Relaxed crystal structures

Ca4Te3S (P-43m), relaxed in r2SCAN+rVV10:
{"group": "P-43m", "cell": {"a": 6.835}, "sites": [["Ca", "4e", 0.232, 0.232, 0.232], ["Te", "3c", 0, 0.5, 0.5], ["S", "1a", 0, 0, 0]]}
